Relaxed structures: La6BiSbO6

In La6BiSbO6, every O atom was replaced by S or Se. Each began in the structure of La6BiSbO6, and the atoms and the lattice relaxed within its symmetry.

La6BiSbS6 (Cm), relaxed in PBEsol (VASP):
{"group": "Cm", "cell": {"a": 15.061, "b": 4.44, "c": 14.858, "beta": 113.16}, "sites": [["Bi", "2a", 0.331, 0.5, 0.2618], ["La", "2a", 0.0163, 0.5, 0.7581], ["La", "2a", 0.1917, 0, 0.0851], ["La", "2a", 0.2487, 0, 0.3765], ["La", "2a", 0.2497, 0.5, 0.6255], ["La", "2a", 0.3076, 0.5, 0.9131], ["La", "2a", 0.4852, 0, 0.2401], ["S", "2a", 0.078, 0, 0.1977], ["S", "2a", 0.1407, 0.5, 0.962], ["S", "2a", 0.152, 0.5, 0.4186], ["S", "2a", 0.3464, 0, 0.5829], ["S", "2a", 0.359, 0, 0.0366], ["S", "2a", 0.4231, 0.5, 0.8016], ["Sb", "2a", 0.1704, 0, 0.7403]]}

La6BiSbSe6 (Cm), relaxed in PBEsol (VASP):
{"group": "Cm", "cell": {"a": 15.469, "b": 4.472, "c": 15.264, "beta": 111.49}, "sites": [["Bi", "2a", 0.3223, 0.5, 0.2601], ["La", "2a", 0.0252, 0.5, 0.7509], ["La", "2a", 0.1946, 0, 0.0895], ["La", "2a", 0.242, 0, 0.3734], ["La", "2a", 0.2566, 0.5, 0.6287], ["La", "2a", 0.3049, 0.5, 0.9085], ["La", "2a", 0.4763, 0, 0.2476], ["Sb", "2a", 0.1788, 0, 0.7417], ["Se", "2a", 0.0721, 0, 0.1981], ["Se", "2a", 0.1361, 0.5, 0.9589], ["Se", "2a", 0.1419, 0.5, 0.4251], ["Se", "2a", 0.3566, 0, 0.5765], ["Se", "2a", 0.3637, 0, 0.0396], ["Se", "2a", 0.429, 0.5, 0.8014]]}
